Crystal record: LaNi2S4 (I41/a)

This crystal was modelled from LaNi2O4 (I41/a; itself a constructed crystal) by replacing O by S.

How was it computed?
We optimised the atoms and lattice with plane-wave r2SCAN in our DFT code, keeping the symmetry. For comparison we relaxed it with PBEsol (our DFT code).

Computing times, on virtual CPUs of a shared AMD EPYC server
Method | k-points | One run
r2SCAN (our DFT code) | 8×8×8 | 2.2 min on 4 CPUs
PBEsol (our DFT code) | 8×8×8 | 2.9 min on 2 CPUs
r2SCAN (our DFT code, second run) | 8×8×8 | 92 s on 4 CPUs
rMS-RPBEl (VASP) | 8×8×8 | not given
HSE06 (our DFT code) | 8×8×8 | 3.3 min on 16 CPUs
PBEsol+DMFT (w2dynamics) | 6×6×6 | not given
One run is the wall time to compute the 14-atom cell from scratch, at fixed geometry with those k-points, plus any analysis of its bands, orbitals and charges, which differs between methods. DMFT's k-points and times are for primitive cells, which can have fewer atoms, and one run covers its bands and all the iterations of its loop.

The formation energy's elemental references include the S8 molecule. The spins were started parallel, and another order may lie lower.

Where are the atoms?
The crystal is tetragonal (I41/a). Its primitive cell in fractional coordinates:
a, b, c = 7.542, 7.542, 7.542 Å; α, β, γ = 125.84°, 125.84°, 80.15°
S 0.7226 0.5896 0.4108
S 0.0274 0.6604 0.0892
S 0.3396 0.4288 0.367
S 0.4104 0.8212 0.133
S 0.1788 0.3118 0.5892
S 0.5712 0.9382 0.9108
S 0.0618 0.9726 0.633
S 0.6882 0.2774 0.867
Ni 0.875 0.625 0.25
Ni 0.375 0.625 0.25
Ni 0.375 0.625 0.75
Ni 0.375 0.125 0.75
La 0.75 0.25 0.5
La 0 0 0

La has 8 S at 2.95 to 2.99 Å; Ni has 4 S at 2.20 to 2.23 Å.

What does the calculation predict?
Property | r2SCAN | PBEsol
Formation energy (eV/atom) | −1.096 | −0.948
Spin moment per atom (μB) | 0.14 | 0.13
Volume per atom (Å³) | 19.44 | 18.51
Highest TO phonon at Γ (cm⁻¹) | n/a | 409

It has no band gap in r2SCAN. It has none in HSE06 either. The hybrid HSE12s in our DFT code has no result, as its electronic state failed the program's own checks. Dynamical mean-field theory (PBEsol+DMFT in w2dynamics; U = 8.9 eV and J = 0.93 eV on Ni d; a static U of 3 eV on S p; no 4f states) describes the paramagnet at 600 K. Such results depend on U and J, and some true Mott insulators stay metals. The paramagnet is a Fermi liquid. It has a mass enhancement of 1.7 and no large unscreened d moment.

What is known of its stability?
At 0 K, r2SCAN finds almost no stiffness against one strain.